Relaxed structures: P-62m TaN(10-10) on Pnma CaZrO3(001)

6 cells of TaN(10-10) on 2 of CaZrO3(001), with [0001] along [100]; the film is strained by +2.7% and −0.8% in the plane and −0.8% along its normal. The learned potential PET-MAD placed the film on the substrate, for up to three pairs of terminations. DFT then relaxed up to 6 Å on each side of the interface, with the rest of the substrate held and the rest of the film rigid, and the same atoms of each slab alone.

The interface (28 Ca, 54 N, 84 O, 54 Ta and 28 Zr atoms), relaxed in r2SCAN+rVV10:
248
Lattice="5.7655 0 0 0 15.9971 0 0 0 44.8" pbc="T T F"
O 2.029 0.068 6.538
O 2.03 3.935 6.54
O 2.029 8.067 6.538
O 2.03 11.934 6.54
O 5.543 6.001 6.729
O 5.543 13.999 6.729
Ca 3.173 6.002 7.047
Ca 3.173 14 7.047
Ca 3.115 2.001 7.261
O 5.495 2.001 7.327
Ca 3.115 9.999 7.261
O 5.495 9.999 7.327
Zr 0.277 4.067 7.367
Zr 0.278 7.933 7.366
Zr 0.277 12.066 7.367
Zr 0.278 15.931 7.366
O 4.092 4.366 8.469
O 4.093 7.634 8.47
O 4.092 12.365 8.469
O 4.093 15.633 8.47
O 1.03 4.343 9.172
O 1.03 7.654 9.171
O 1.03 12.341 9.172
O 1.03 15.653 9.171
O 2.599 2 9.494
O 2.599 9.998 9.494
Zr 2.924 0.001 10.1
Zr 2.924 3.998 10.101
Ca 5.446 5.999 10.084
Zr 2.924 8 10.1
Zr 2.924 11.996 10.101
Ca 5.446 13.998 10.084
Ca 0.325 2 10.258
Ca 0.325 9.998 10.258
O 3.122 5.999 10.713
O 3.122 13.998 10.713
O 4.588 0.486 11.255
O 4.587 3.514 11.256
O 4.588 8.484 11.255
O 4.587 11.513 11.256
O 1.732 0.454 11.82
O 1.732 3.545 11.82
O 1.732 8.453 11.82
O 1.732 11.544 11.82
O 0.239 5.999 12.319
O 0.239 13.998 12.319
Ca 3.185 2 12.841
Ca 3.185 9.998 12.841
Zr 0 0 12.916
Zr 0 3.999 12.916
Zr 0 7.999 12.916
Zr 0 11.998 12.916
Ca 2.581 5.999 12.991
Ca 2.581 13.998 12.991
O 5.527 2 13.514
O 5.527 9.998 13.514
O 4.034 4.454 14.013
O 4.034 7.544 14.013
O 4.034 12.452 14.013
O 4.034 15.543 14.013
O 1.151 4.454 14.606
O 1.151 7.544 14.606
O 1.151 12.452 14.606
O 1.151 15.543 14.606
O 2.644 2 15.105
O 2.644 9.998 15.105
Ca 5.464 5.999 15.627
Ca 5.464 13.998 15.627
Zr 2.883 0 15.702
Zr 2.883 3.999 15.702
Zr 2.883 7.999 15.702
Zr 2.883 11.998 15.702
Ca 0.302 2 15.777
Ca 0.302 9.998 15.777
O 3.122 5.999 16.3
O 3.122 13.998 16.3
O 4.615 0.454 16.799
O 4.615 3.545 16.799
O 4.615 8.453 16.799
O 4.615 11.544 16.799
O 1.732 0.454 17.392
O 1.732 3.545 17.392
O 1.732 8.453 17.392
O 1.732 11.544 17.392
O 0.239 5.999 17.891
O 0.239 13.998 17.891
Ca 3.185 2 18.413
Ca 3.185 9.998 18.413
Zr 0 0 18.488
Zr 0 3.999 18.488
Zr 0 7.999 18.488
Zr 0 11.998 18.488
Ca 2.581 5.999 18.563
Ca 2.581 13.998 18.563
O 5.527 2 19.086
O 5.527 9.998 19.086
O 4.034 4.454 19.585
O 4.034 7.544 19.585
O 4.034 12.452 19.585
O 4.034 15.543 19.585
O 1.23 4.492 20.146
O 1.202 7.499 20.106
O 1.202 15.515 20.148
O 1.126 12.388 20.226
O 2.681 2.007 20.723
O 2.686 10.031 20.773
Ca 5.478 5.952 21.166
Zr 2.869 7.915 21.24
Zr 2.923 0.045 21.274
Ca 0.302 10.111 21.302
Zr 2.894 12.042 21.256
Ca 5.503 14.058 21.304
Ca 0.283 1.981 21.393
Zr 2.897 4.026 21.358
O 3.11 13.979 21.806
O 3.113 6.041 22.008
O 4.82 3.839 22.085
O 4.78 0.148 22.166
O 4.714 8.474 22.205
O 4.579 11.537 22.604
O 1.616 8.489 22.768
O 1.768 3.419 22.998
O 1.767 0.252 23.062
O 1.647 11.791 23.068
O 0.313 6.095 23.577
Ca 2.989 10.055 23.642
O 0.027 13.867 23.682
Zr 5.76 3.988 23.923
Zr 5.724 8.026 23.872
Ca 2.461 14.034 23.932
Zr 5.681 0.038 24.068
O 5.299 2.001 24.097
Zr 5.728 11.945 24.323
Ca 2.902 1.869 24.593
Ca 2.669 6.286 24.58
O 3.917 8.331 24.704
O 3.921 4.411 24.854
O 0.928 9.833 24.892
O 3.837 15.587 24.897
O 4.324 10.766 25.284
Ta 4.012 9.279 26.598
N 1.098 12.777 26.56
N 1.139 7.38 26.669
Ta 1.193 9.323 26.724
N 4.02 12.976 26.685
Ta 4.032 14.918 26.714
N 1.206 2.108 26.756
N 4.014 2.142 26.791
Ta 4.063 4.108 26.76
N 4.032 7.269 26.832
Ta 1.06 14.767 26.834
Ta 1.142 4.032 26.891
Ta 2.588 12.291 28.052
Ta 5.449 12.31 28.079
Ta 2.601 1.609 28.213
Ta 5.487 1.601 28.155
Ta 2.597 6.887 28.187
Ta 5.464 6.897 28.183
N 1.145 10.627 28.331
N 4.032 10.633 28.271
N 1.149 5.289 28.49
N 4.042 5.269 28.482
N 1.153 15.966 28.466
N 4.027 15.984 28.458
N 1.151 7.998 29.392
N 4.034 7.98 29.427
N 1.15 13.281 29.37
N 4.03 13.295 29.385
N 1.154 2.63 29.461
N 4.053 2.634 29.459
Ta 2.599 9.604 29.602
Ta 5.469 9.607 29.601
Ta 2.599 4.235 29.701
Ta 5.482 4.232 29.699
Ta 2.592 14.895 29.661
Ta 5.478 14.903 29.659
Ta 1.154 6.922 31.143
N 1.153 10.178 31.123
N 4.036 10.179 31.121
Ta 1.151 12.238 31.129
Ta 4.037 12.242 31.13
Ta 1.155 1.554 31.172
Ta 4.042 1.556 31.168
N 4.04 4.847 31.171
N 1.155 4.853 31.172
Ta 4.037 6.916 31.154
N 1.152 15.483 31.154
N 4.038 15.487 31.153
Ta 2.596 4.256 32.637
Ta 5.479 4.256 32.637
Ta 2.596 9.589 32.637
Ta 5.479 9.589 32.637
Ta 2.596 14.921 32.637
Ta 5.479 14.921 32.637
N 1.154 2.633 32.891
N 4.037 2.633 32.891
N 1.154 7.966 32.891
N 4.037 7.966 32.891
N 1.154 13.298 32.891
N 4.037 13.298 32.891
N 1.155 5.3 33.866
N 4.038 5.3 33.866
N 1.155 10.632 33.866
N 4.038 10.632 33.866
N 1.155 15.964 33.866
N 4.038 15.964 33.866
Ta 2.596 1.58 34.125
Ta 5.478 1.58 34.125
Ta 2.596 6.912 34.125
Ta 5.478 6.912 34.125
Ta 2.596 12.244 34.125
Ta 5.478 12.244 34.125
N 1.154 2.159 35.628
N 4.037 2.159 35.628
Ta 1.156 4.229 35.592
Ta 4.038 4.229 35.592
N 1.154 7.492 35.628
N 4.037 7.492 35.628
Ta 1.156 9.561 35.592
Ta 4.038 9.561 35.592
N 1.154 12.824 35.628
N 4.037 12.824 35.628
Ta 1.156 14.893 35.592
Ta 4.038 14.893 35.592
Ta 2.598 1.532 37.107
Ta 5.481 1.532 37.107
Ta 2.598 6.864 37.107
Ta 5.481 6.864 37.107
Ta 2.598 12.196 37.107
Ta 5.481 12.196 37.107
N 1.155 5.258 37.447
N 4.038 5.258 37.447
N 1.155 10.591 37.447
N 4.038 10.591 37.447
N 1.155 15.923 37.447
N 4.038 15.923 37.447
N 1.156 2.543 38.369
N 4.039 2.543 38.369
Ta 2.593 4.015 38.35
Ta 5.476 4.015 38.35
N 1.156 7.876 38.369
N 4.039 7.876 38.369
Ta 2.593 9.348 38.35
Ta 5.476 9.348 38.35
N 1.156 13.208 38.369
N 4.039 13.208 38.369
Ta 2.593 14.68 38.35
Ta 5.476 14.68 38.35

The strained slab of P-62m TaN(10-10) alone (54 N and 54 Ta atoms), relaxed in r2SCAN+rVV10:
108
Lattice="5.7655 0 0 0 15.9971 0 0 0 25.6" pbc="T T F"
Ta 1.192 4.087 6.983
Ta 4.075 4.087 6.983
Ta 1.192 9.419 6.983
Ta 4.075 9.419 6.983
Ta 1.192 14.752 6.983
Ta 4.075 14.752 6.983
N 1.192 2.178 7.063
N 4.074 2.178 7.063
N 1.192 7.51 7.063
N 4.074 7.51 7.063
N 1.192 12.842 7.063
N 4.074 12.842 7.063
Ta 2.633 1.582 8.423
Ta 5.516 1.582 8.423
Ta 2.633 6.915 8.423
Ta 5.516 6.915 8.423
Ta 2.633 12.247 8.423
Ta 5.516 12.247 8.423
N 1.192 5.235 8.65
N 4.075 5.235 8.65
N 1.192 10.567 8.65
N 4.075 10.567 8.65
N 1.192 15.9 8.65
N 4.075 15.9 8.65
N 1.192 2.6 9.712
N 4.074 2.6 9.712
N 1.192 7.933 9.712
N 4.074 7.933 9.712
N 1.192 13.265 9.712
N 4.074 13.265 9.712
Ta 2.633 4.214 9.923
Ta 5.516 4.214 9.923
Ta 2.633 9.546 9.923
Ta 5.516 9.546 9.923
Ta 2.633 14.879 9.923
Ta 5.516 14.879 9.923
Ta 1.192 1.54 11.43
Ta 4.074 1.54 11.43
N 1.192 4.808 11.416
N 4.074 4.808 11.416
Ta 1.192 6.873 11.43
Ta 4.074 6.873 11.43
N 1.192 10.14 11.416
N 4.074 10.14 11.416
Ta 1.192 12.205 11.43
Ta 4.074 12.205 11.43
N 1.192 15.473 11.416
N 4.074 15.473 11.416
Ta 2.633 4.229 12.909
Ta 5.516 4.229 12.909
Ta 2.633 9.561 12.909
Ta 5.516 9.561 12.909
Ta 2.633 14.893 12.909
Ta 5.516 14.893 12.909
N 1.191 2.606 13.164
N 4.074 2.606 13.164
N 1.191 7.938 13.164
N 4.074 7.938 13.164
N 1.191 13.27 13.164
N 4.074 13.27 13.164
N 1.192 5.272 14.138
N 4.075 5.272 14.138
N 1.192 10.604 14.138
N 4.075 10.604 14.138
N 1.192 15.937 14.138
N 4.075 15.937 14.138
Ta 2.633 1.552 14.397
Ta 5.516 1.552 14.397
Ta 2.633 6.884 14.397
Ta 5.516 6.884 14.397
Ta 2.633 12.216 14.397
Ta 5.516 12.216 14.397
N 1.192 2.132 15.9
N 4.074 2.132 15.9
Ta 1.193 4.201 15.865
Ta 4.076 4.201 15.865
N 1.192 7.464 15.9
N 4.074 7.464 15.9
Ta 1.193 9.533 15.865
Ta 4.076 9.533 15.865
N 1.192 12.796 15.9
N 4.074 12.796 15.9
Ta 1.193 14.865 15.865
Ta 4.076 14.865 15.865
Ta 2.635 1.504 17.38
Ta 5.518 1.504 17.38
Ta 2.635 6.836 17.38
Ta 5.518 6.836 17.38
Ta 2.635 12.168 17.38
Ta 5.518 12.168 17.38
N 1.192 5.231 17.719
N 4.075 5.231 17.719
N 1.192 10.563 17.719
N 4.075 10.563 17.719
N 1.192 15.895 17.719
N 4.075 15.895 17.719
N 1.194 2.515 18.641
N 4.076 2.515 18.641
Ta 2.63 3.987 18.623
Ta 5.513 3.987 18.623
N 1.194 7.848 18.641
N 4.076 7.848 18.641
Ta 2.63 9.32 18.623
Ta 5.513 9.32 18.623
N 1.194 13.18 18.641
N 4.076 13.18 18.641
Ta 2.63 14.652 18.623
Ta 5.513 14.652 18.623

The interface (28 Ca, 54 N, 84 O, 54 Ta and 28 Zr atoms), relaxed in r2SCAN+rVV10:
248
Lattice="5.7655 0 0 0 15.9971 0 0 0 46.08" pbc="T T F"
O 2.029 0.068 6.96
O 2.03 3.935 6.962
O 2.029 8.067 6.96
O 2.03 11.934 6.962
O 5.543 6.001 7.15
O 5.543 13.999 7.15
Ca 3.173 6.002 7.468
Ca 3.173 14 7.468
Ca 3.115 2.001 7.682
O 5.495 2.001 7.749
Ca 3.115 9.999 7.682
O 5.495 9.999 7.749
Zr 0.277 4.067 7.788
Zr 0.278 7.933 7.787
Zr 0.277 12.066 7.788
Zr 0.278 15.931 7.787
O 4.092 4.366 8.89
O 4.093 7.634 8.891
O 4.092 12.365 8.89
O 4.093 15.633 8.891
O 1.03 4.343 9.593
O 1.03 7.654 9.592
O 1.03 12.341 9.593
O 1.03 15.653 9.592
O 2.599 2 9.915
O 2.599 9.998 9.915
Zr 2.924 0.001 10.521
Zr 2.924 3.998 10.522
Ca 5.446 5.999 10.505
Zr 2.924 8 10.521
Zr 2.924 11.996 10.522
Ca 5.446 13.998 10.505
Ca 0.325 2 10.679
Ca 0.325 9.998 10.679
O 3.122 5.999 11.134
O 3.122 13.998 11.134
O 4.588 0.486 11.676
O 4.587 3.514 11.677
O 4.588 8.484 11.676
O 4.587 11.513 11.677
O 1.732 0.454 12.241
O 1.732 3.545 12.241
O 1.732 8.453 12.241
O 1.732 11.544 12.241
O 0.239 5.999 12.74
O 0.239 13.998 12.74
Zr 0 0 13.338
Ca 3.185 2 13.263
Zr 0 3.999 13.338
Zr 0 7.999 13.338
Ca 3.185 9.998 13.263
Zr 0 11.998 13.338
Ca 2.581 5.999 13.413
Ca 2.581 13.998 13.413
O 5.527 2 13.935
O 5.527 9.998 13.935
O 4.034 4.454 14.434
O 4.034 7.544 14.434
O 4.034 12.452 14.434
O 4.034 15.543 14.434
O 1.151 4.454 15.027
O 1.151 7.544 15.027
O 1.151 12.452 15.027
O 1.151 15.543 15.027
O 2.644 2 15.526
O 2.644 9.998 15.526
Ca 5.464 5.999 16.049
Ca 5.464 13.998 16.049
Zr 2.883 0 16.124
Zr 2.883 3.999 16.124
Zr 2.883 7.999 16.124
Zr 2.883 11.998 16.124
Ca 0.302 2 16.199
Ca 0.302 9.998 16.199
O 3.122 5.999 16.721
O 3.122 13.998 16.721
O 4.615 0.454 17.22
O 4.615 3.545 17.22
O 4.615 8.453 17.22
O 4.615 11.544 17.22
O 1.732 0.454 17.813
O 1.732 3.545 17.813
O 1.732 8.453 17.813
O 1.732 11.544 17.813
O 0.239 5.999 18.312
O 0.239 13.998 18.312
Ca 3.185 2 18.835
Ca 3.185 9.998 18.835
Zr 0 0 18.91
Zr 0 3.999 18.91
Zr 0 7.999 18.91
Zr 0 11.998 18.91
Ca 2.581 5.999 18.985
Ca 2.581 13.998 18.985
O 5.527 2 19.507
O 5.527 9.998 19.507
O 4.034 4.454 20.006
O 4.034 7.544 20.006
O 4.034 12.452 20.006
O 4.034 15.543 20.006
O 1.218 15.523 20.528
O 1.124 4.404 20.632
O 1.177 7.517 20.577
O 1.223 12.503 20.572
O 2.693 2.033 21.186
O 2.687 10.013 21.177
Ca 5.502 14.03 21.629
Zr 2.86 4.037 21.68
Ca 5.495 6.031 21.735
Zr 2.898 8.022 21.665
Zr 2.891 12.058 21.743
Zr 2.901 15.962 21.675
Ca 0.276 2.088 21.766
Ca 0.246 9.967 21.85
O 3.11 5.98 22.175
O 3.097 14.045 22.404
O 4.818 11.889 22.538
O 4.773 0.387 22.616
O 4.719 8.12 22.624
O 4.505 3.568 23.129
O 1.662 0.48 23.244
O 1.599 3.815 23.433
O 1.781 11.469 23.44
O 1.732 8.24 23.464
O 0.365 14.082 24.019
O 0.094 5.912 24.08
Ca 2.926 2.147 24.156
Ca 2.492 5.989 24.299
Zr 5.763 11.997 24.335
Zr 0.01 0.025 24.399
O 5.316 9.981 24.371
Zr 5.665 7.992 24.486
Ca 2.972 9.833 24.729
Zr 5.688 3.944 24.832
Ca 2.708 14.333 24.784
O 3.918 0.391 25.021
O 0.854 1.947 25.298
O 3.929 12.519 25.301
O 3.773 7.579 25.4
O 4.207 2.825 25.932
N 2.624 5.232 26.715
N 5.557 5.111 26.789
N 5.629 15.793 26.803
N 2.683 10.509 26.927
N 2.531 15.756 26.909
Ta 4.078 1.111 26.954
N 5.563 10.506 26.998
Ta 1.244 1.28 27.138
Ta 4.194 6.655 27.09
Ta 4.199 12.003 27.148
Ta 1.209 6.566 27.211
Ta 1.232 11.831 27.296
Ta 2.67 4.1 28.443
N 2.715 2.008 28.486
N 5.527 1.983 28.489
Ta 5.59 4.047 28.509
N 2.708 7.301 28.547
Ta 5.565 14.735 28.525
N 5.548 7.254 28.601
Ta 5.545 9.338 28.569
Ta 2.734 9.364 28.551
N 2.707 12.654 28.614
N 5.57 12.681 28.639
Ta 2.686 14.703 28.574
Ta 1.242 1.429 30.046
Ta 4.127 1.426 30.019
Ta 1.251 6.736 30.069
Ta 4.124 6.72 30.072
Ta 1.251 12.105 30.111
Ta 4.133 12.09 30.109
N 2.682 5.091 30.253
N 5.579 5.094 30.282
N 2.688 10.45 30.306
N 5.575 10.452 30.311
N 2.687 15.81 30.3
N 5.568 15.804 30.282
N 2.691 2.465 31.269
N 5.565 2.465 31.269
N 2.689 7.793 31.282
N 5.57 7.792 31.288
N 2.692 13.156 31.306
N 5.571 13.156 31.312
Ta 1.248 4.069 31.514
Ta 4.128 4.071 31.518
Ta 1.247 9.407 31.528
Ta 4.13 9.409 31.529
Ta 1.245 14.764 31.525
Ta 4.13 14.768 31.528
Ta 2.689 1.392 33.019
Ta 5.572 1.392 33.019
N 2.687 4.677 33.022
N 5.57 4.677 33.022
Ta 2.689 6.724 33.019
Ta 5.572 6.724 33.019
N 2.687 10.009 33.022
N 5.57 10.009 33.022
Ta 2.689 12.056 33.019
Ta 5.572 12.056 33.019
N 2.687 15.341 33.022
N 5.57 15.341 33.022
Ta 1.246 4.081 34.519
Ta 4.129 4.081 34.519
Ta 1.246 9.414 34.519
Ta 4.129 9.414 34.519
Ta 1.246 14.746 34.519
Ta 4.129 14.746 34.519
N 2.688 2.466 34.746
N 5.57 2.466 34.746
N 2.688 7.798 34.746
N 5.57 7.798 34.746
N 2.688 13.131 34.746
N 5.57 13.131 34.746
N 2.688 5.123 35.768
N 5.571 5.123 35.768
N 2.688 10.456 35.768
N 5.571 10.456 35.768
N 2.688 15.788 35.768
N 5.571 15.788 35.768
Ta 1.246 1.412 35.969
Ta 4.129 1.412 35.969
Ta 1.246 6.744 35.969
Ta 4.129 6.744 35.969
Ta 1.246 12.077 35.969
Ta 4.129 12.077 35.969
N 2.688 1.984 37.484
N 5.571 1.984 37.484
Ta 2.69 4.034 37.52
Ta 5.572 4.034 37.52
N 2.688 7.317 37.484
N 5.571 7.317 37.484
Ta 2.69 9.366 37.52
Ta 5.572 9.366 37.52
N 2.688 12.649 37.484
N 5.571 12.649 37.484
Ta 2.69 14.698 37.52
Ta 5.572 14.698 37.52
Ta 1.247 1.155 38.815
Ta 4.13 1.155 38.815
Ta 1.247 6.487 38.815
Ta 4.13 6.487 38.815
Ta 1.247 11.819 38.815
Ta 4.13 11.819 38.815
N 2.689 5.141 39.149
N 5.572 5.141 39.149
N 2.689 10.473 39.149
N 5.572 10.473 39.149
N 2.689 15.805 39.149
N 5.572 15.805 39.149

The strained slab of P-62m TaN(10-10) alone (54 N and 54 Ta atoms), relaxed in r2SCAN+rVV10:
108
Lattice="5.7655 0 0 0 15.9971 0 0 0 25.6" pbc="T T F"
N 2.672 0.014 6.58
N 5.555 0.014 6.58
N 2.672 5.347 6.58
N 5.555 5.347 6.58
N 2.672 10.679 6.58
N 5.555 10.679 6.58
Ta 1.231 1.244 7.024
Ta 4.114 1.244 7.024
Ta 1.231 6.577 7.024
Ta 4.114 6.577 7.024
Ta 1.231 11.909 7.024
Ta 4.114 11.909 7.024
Ta 2.672 4.106 8.239
Ta 5.555 4.106 8.239
Ta 2.672 9.439 8.239
Ta 5.555 9.439 8.239
Ta 2.672 14.771 8.239
Ta 5.555 14.771 8.239
N 2.672 2.064 8.4
N 5.555 2.064 8.4
N 2.672 7.397 8.4
N 5.555 7.397 8.4
N 2.672 12.729 8.4
N 5.555 12.729 8.4
Ta 1.231 1.456 9.864
Ta 4.114 1.456 9.864
Ta 1.231 6.788 9.864
Ta 4.114 6.788 9.864
Ta 1.231 12.12 9.864
Ta 4.114 12.12 9.864
N 2.672 5.131 10.039
N 5.555 5.131 10.039
N 2.672 10.463 10.039
N 5.555 10.463 10.039
N 2.672 15.796 10.039
N 5.555 15.796 10.039
N 2.672 2.508 11.076
N 5.555 2.508 11.076
N 2.672 7.841 11.076
N 5.555 7.841 11.076
N 2.672 13.173 11.076
N 5.555 13.173 11.076
Ta 1.231 4.114 11.294
Ta 4.113 4.114 11.295
Ta 1.231 9.446 11.294
Ta 4.113 9.446 11.294
Ta 1.23 14.779 11.294
Ta 4.113 14.779 11.294
Ta 2.673 1.424 12.797
Ta 5.556 1.424 12.797
N 2.671 4.709 12.799
N 5.554 4.709 12.799
Ta 2.673 6.757 12.797
Ta 5.556 6.757 12.797
N 2.671 10.042 12.799
N 5.554 10.042 12.799
Ta 2.673 12.089 12.797
Ta 5.556 12.089 12.797
N 2.671 15.374 12.799
N 5.554 15.374 12.799
Ta 1.23 4.114 14.297
Ta 4.112 4.114 14.297
Ta 1.23 9.446 14.297
Ta 4.112 9.446 14.297
Ta 1.23 14.778 14.297
Ta 4.112 14.778 14.297
N 2.671 2.498 14.524
N 5.554 2.498 14.524
N 2.671 7.831 14.524
N 5.554 7.831 14.524
N 2.671 13.163 14.524
N 5.554 13.163 14.524
N 2.672 5.156 15.546
N 5.555 5.156 15.546
N 2.672 10.488 15.546
N 5.555 10.488 15.546
N 2.672 15.821 15.546
N 5.555 15.821 15.546
Ta 1.23 1.444 15.747
Ta 4.113 1.444 15.747
Ta 1.23 6.777 15.747
Ta 4.113 6.777 15.747
Ta 1.23 12.109 15.747
Ta 4.113 12.109 15.747
N 2.671 2.017 17.262
N 5.554 2.017 17.262
Ta 2.674 4.066 17.298
Ta 5.556 4.066 17.298
N 2.671 7.349 17.262
N 5.554 7.349 17.262
Ta 2.674 9.399 17.298
Ta 5.556 9.399 17.298
N 2.671 12.682 17.262
N 5.554 12.682 17.262
Ta 2.674 14.731 17.298
Ta 5.556 14.731 17.298
Ta 1.231 1.187 18.593
Ta 4.114 1.187 18.593
Ta 1.231 6.519 18.593
Ta 4.114 6.519 18.593
Ta 1.231 11.852 18.593
Ta 4.114 11.852 18.593
N 2.673 5.173 18.927
N 5.556 5.173 18.927
N 2.673 10.505 18.927
N 5.556 10.505 18.927
N 2.673 15.838 18.927
N 5.556 15.838 18.927

The interface (28 Ca, 54 N, 84 O, 54 Ta and 28 Zr atoms), relaxed in r2SCAN+rVV10:
248
Lattice="5.7655 0 0 0 15.9971 0 0 0 46.08" pbc="T T F"
O 2.029 0.068 7.09
O 2.03 3.935 7.092
O 2.029 8.067 7.09
O 2.03 11.934 7.092
O 5.543 6.001 7.28
O 5.543 13.999 7.28
Ca 3.173 6.002 7.598
Ca 3.173 14 7.598
Ca 3.115 2.001 7.812
Ca 3.115 9.999 7.812
O 5.495 2.001 7.878
Zr 0.277 4.067 7.918
Zr 0.278 7.933 7.917
O 5.495 9.999 7.878
Zr 0.277 12.066 7.918
Zr 0.278 15.931 7.917
O 4.092 4.366 9.02
O 4.093 7.634 9.021
O 4.092 12.365 9.02
O 4.093 15.633 9.021
O 1.03 4.343 9.723
O 1.03 7.654 9.722
O 1.03 12.341 9.723
O 1.03 15.653 9.722
O 2.599 2 10.045
O 2.599 9.998 10.045
Ca 5.446 5.999 10.635
Ca 5.446 13.998 10.635
Zr 2.924 0.001 10.651
Zr 2.924 3.998 10.652
Zr 2.924 8 10.651
Zr 2.924 11.996 10.652
Ca 0.325 2 10.809
Ca 0.325 9.998 10.809
O 3.122 5.999 11.264
O 3.122 13.998 11.264
O 4.588 0.486 11.806
O 4.587 3.514 11.807
O 4.588 8.484 11.806
O 4.587 11.513 11.807
O 1.732 0.454 12.371
O 1.732 3.545 12.371
O 1.732 8.453 12.371
O 1.732 11.544 12.371
O 0.239 5.999 12.87
O 0.239 13.998 12.87
Ca 3.185 2 13.393
Ca 3.185 9.998 13.393
Zr 0 0 13.468
Zr 0 3.999 13.468
Ca 2.581 5.999 13.543
Zr 0 7.999 13.468
Zr 0 11.998 13.468
Ca 2.581 13.998 13.543
O 5.527 2 14.065
O 5.527 9.998 14.065
O 4.034 4.454 14.564
O 4.034 7.544 14.564
O 4.034 12.452 14.564
O 4.034 15.543 14.564
O 1.151 4.454 15.157
O 1.151 7.544 15.157
O 1.151 12.452 15.157
O 1.151 15.543 15.157
O 2.644 2 15.656
O 2.644 9.998 15.656
Ca 5.464 5.999 16.179
Ca 5.464 13.998 16.179
Zr 2.883 0 16.253
Ca 0.302 2 16.328
Zr 2.883 3.999 16.253
Zr 2.883 7.999 16.253
Ca 0.302 9.998 16.328
Zr 2.883 11.998 16.253
O 3.122 5.999 16.851
O 3.122 13.998 16.851
O 4.615 0.454 17.35
O 4.615 3.545 17.35
O 4.615 8.453 17.35
O 4.615 11.544 17.35
O 1.732 0.454 17.943
O 1.732 3.545 17.943
O 1.732 8.453 17.943
O 1.732 11.544 17.943
O 0.239 5.999 18.442
O 0.239 13.998 18.442
Zr 0 0 19.039
Ca 3.185 2 18.965
Zr 0 3.999 19.039
Zr 0 7.999 19.039
Ca 3.185 9.998 18.965
Zr 0 11.998 19.039
Ca 2.581 5.999 19.114
Ca 2.581 13.998 19.114
O 5.527 2 19.637
O 5.527 9.998 19.637
O 4.034 4.454 20.136
O 4.034 7.544 20.136
O 4.034 12.452 20.136
O 4.034 15.543 20.136
O 1.218 4.506 20.695
O 1.189 7.537 20.686
O 1.196 15.506 20.693
O 1.13 12.407 20.758
O 2.67 2.007 21.255
O 2.662 10.016 21.328
Zr 2.908 0.044 21.818
Ca 5.488 5.975 21.765
Zr 2.882 7.948 21.802
Zr 2.869 12.041 21.804
Ca 5.492 14.075 21.836
Zr 2.894 4.015 21.88
Ca 0.286 10.051 21.854
Ca 0.275 1.995 21.954
O 3.129 13.982 22.357
O 3.107 6.03 22.529
O 4.744 0.186 22.735
O 4.787 3.826 22.682
O 4.735 8.414 22.807
O 4.571 11.498 23.111
O 1.692 8.375 23.435
O 1.719 3.427 23.51
O 1.722 0.28 23.572
O 1.652 11.812 23.564
O 0.283 6.088 24.169
O 0.047 13.897 24.227
Ca 2.898 10.095 24.306
Zr 5.754 4.005 24.516
Zr 5.708 8.046 24.545
Ca 2.455 14.025 24.472
Zr 5.665 0.047 24.628
O 5.269 2.003 24.735
Ca 2.678 6.314 24.84
Zr 5.651 11.933 24.787
Ca 2.887 1.914 25.044
O 3.926 8.421 25.328
O 3.829 4.434 25.431
O 0.744 9.905 25.389
O 3.767 15.594 25.506
O 4.183 11.104 25.88
Ta 4.079 9.457 27.159
Ta 4.25 4.163 27.309
Ta 1.282 9.47 27.306
N 2.665 13.329 27.341
Ta 4.218 14.86 27.264
N 2.711 2.588 27.42
Ta 1.238 4.075 27.415
N 5.598 7.908 27.362
N 5.583 13.26 27.379
Ta 1.225 14.83 27.393
N 2.646 7.926 27.49
N 5.594 2.62 27.566
N 2.726 5.302 28.343
N 2.734 10.619 28.347
N 5.544 10.609 28.312
N 5.596 5.314 28.426
N 2.739 15.956 28.36
N 5.561 15.96 28.444
Ta 1.263 12.181 28.608
Ta 4.139 12.216 28.62
Ta 1.284 1.502 28.681
Ta 4.138 1.571 28.718
Ta 1.256 6.882 28.678
Ta 4.151 6.899 28.672
Ta 2.726 4.228 30.145
N 5.587 7.499 30.148
Ta 2.715 9.563 30.125
Ta 5.588 9.565 30.099
N 2.718 12.804 30.114
N 5.587 12.797 30.115
Ta 2.733 14.879 30.138
N 5.6 2.143 30.189
N 2.71 2.157 30.168
Ta 5.595 4.22 30.181
N 2.712 7.49 30.159
Ta 5.587 14.874 30.174
Ta 1.27 6.895 31.641
Ta 4.153 6.899 31.646
Ta 1.27 12.219 31.615
Ta 4.154 12.223 31.622
Ta 1.274 1.556 31.65
Ta 4.154 1.553 31.66
N 2.715 5.286 31.894
N 5.596 5.289 31.906
N 2.713 10.61 31.883
N 5.595 10.607 31.873
N 2.713 15.939 31.893
N 5.598 15.943 31.91
N 2.713 2.608 32.862
N 5.596 2.608 32.862
N 2.713 7.94 32.862
N 5.596 7.94 32.862
N 2.713 13.273 32.862
N 5.596 13.273 32.862
Ta 1.271 4.231 33.115
Ta 4.154 4.231 33.115
Ta 1.271 9.563 33.115
Ta 4.154 9.563 33.115
Ta 1.271 14.895 33.115
Ta 4.154 14.895 33.115
Ta 2.715 1.529 34.592
Ta 5.598 1.529 34.592
N 2.713 4.814 34.618
N 5.596 4.814 34.618
Ta 2.715 6.861 34.592
Ta 5.598 6.861 34.592
N 2.713 10.147 34.618
N 5.596 10.147 34.618
Ta 2.715 12.194 34.592
Ta 5.598 12.194 34.592
N 2.713 15.479 34.618
N 5.596 15.479 34.618
Ta 1.272 4.215 36.101
Ta 4.155 4.215 36.101
Ta 1.272 9.547 36.101
Ta 4.155 9.547 36.101
Ta 1.272 14.88 36.101
Ta 4.155 14.88 36.101
N 2.714 2.596 36.302
N 5.597 2.596 36.302
N 2.714 7.928 36.302
N 5.597 7.928 36.302
N 2.714 13.261 36.302
N 5.597 13.261 36.302
N 2.716 5.238 37.395
N 5.599 5.238 37.395
N 2.716 10.57 37.395
N 5.599 10.57 37.395
N 2.716 15.903 37.395
N 5.599 15.903 37.395
Ta 1.274 1.589 37.602
Ta 4.157 1.589 37.602
Ta 1.274 6.921 37.602
Ta 4.157 6.921 37.602
Ta 1.274 12.253 37.602
Ta 4.157 12.253 37.602
N 2.713 2.218 38.96
N 5.596 2.218 38.96
N 2.713 7.551 38.96
N 5.596 7.551 38.96
N 2.713 12.883 38.96
N 5.596 12.883 38.96
Ta 2.724 4.107 39.067
Ta 5.607 4.107 39.067
Ta 2.724 9.439 39.067
Ta 5.607 9.439 39.067
Ta 2.724 14.771 39.067
Ta 5.607 14.771 39.067
